Relaxed point defects in PAl2Te4LiMg2 (C2221)

Each is one defect in a periodic cell, named by the atoms that it adds and removes. Nearby atoms may have rearranged, and its site needn't be the most stable one. Unless it was free, the lattice is the bulk crystal's, which may come from another functional.

One Mg vacancy (Al16Li8Mg15P8Te32), relaxed in r2SCAN:
79
Lattice="12.0445 0 0 -6.0223 0 -12.043 9.0334 15.9623 18.0645" pbc="T T T"
Al 0 1.246 -10.538
Al 6.022 1.269 -10.538
P 1.506 0.01 -9.03
Al -3.07 1.241 -7.504
Al 3.01 1.249 -7.516
P -1.491 0.012 -6.032
Te 1.468 2.794 -6.005
Te 7.614 2.809 -5.951
Al 6.057 1.247 -4.58
Al -0.035 1.247 -4.453
Mg 3.011 4.714 -4.516
Te 8.045 6.361 -3.525
Te 10.453 2.809 -3.081
P 7.513 0.012 -3
Te 4.555 2.794 -3.027
Te 1.396 6.194 -2.92
Li 6.446 4.49 -1.903
Mg 3.085 7.916 -1.551
Al 3.012 1.249 -1.516
Al 9.093 1.241 -1.529
Li -0.192 4.566 -1.501
Mg 9.119 8.053 -1.488
Te 4.903 6.146 -0.367
Te 1.481 2.832 -0.055
P 4.516 0.01 -0.003
Te 7.543 2.788 -0.005
Te 1.604 9.637 0.047
Te 10.397 6.176 0.091
Te 7.554 9.683 0.07
Mg 3.228 4.706 1.275
Mg 6.022 7.89 1.505
Mg 12.045 7.914 1.505
Li 2.997 11.329 1.522
Li 9.048 11.329 1.489
Mg 8.817 4.706 1.736
Te 1.648 6.176 2.92
Te 4.491 9.683 2.941
Te 4.502 2.788 3.016
Te 10.44 9.637 2.964
Te 7.556 13.136 2.989
Te 1.518 13.18 2.977
Te 10.564 2.832 3.065
Te 7.141 6.146 3.378
Mg 11.955 11.31 4.436
Li 12.237 4.566 4.512
Mg 2.925 8.053 4.499
Mg 6.032 11.23 4.511
Mg 8.96 7.916 4.562
Li 5.598 4.49 4.914
Te 10.649 6.194 5.93
Te 13.604 9.894 5.994
Te 4.52 13.148 6.029
Te 10.504 13.176 6.047
P 13.573 15.958 6.036
Te 7.541 9.691 6.122
Te 4 6.361 6.536
Mg 12.094 8.068 7.362
Li 9.033 11.35 7.527
Li 15.056 11.436 7.527
Al 6.015 14.733 7.521
Al 12.051 14.733 7.532
Mg 5.972 8.068 7.692
Te 10.526 9.691 8.932
Te 13.547 13.148 9.025
Te 7.562 13.176 9.007
P 16.539 15.958 9.018
Te 16.508 9.894 9.06
Mg 12.035 11.23 10.542
Al 9.038 14.733 10.549
Al 15.044 14.721 10.529
Mg 6.112 11.31 10.618
P 13.54 15.948 12.04
Te 10.511 13.136 12.064
Te 16.549 13.18 12.077
Al 12.045 14.705 13.548
Al 18.067 14.771 13.548
P 10.549 15.948 15.057
Al 15.051 14.733 16.548
Al 9.045 14.721 16.567
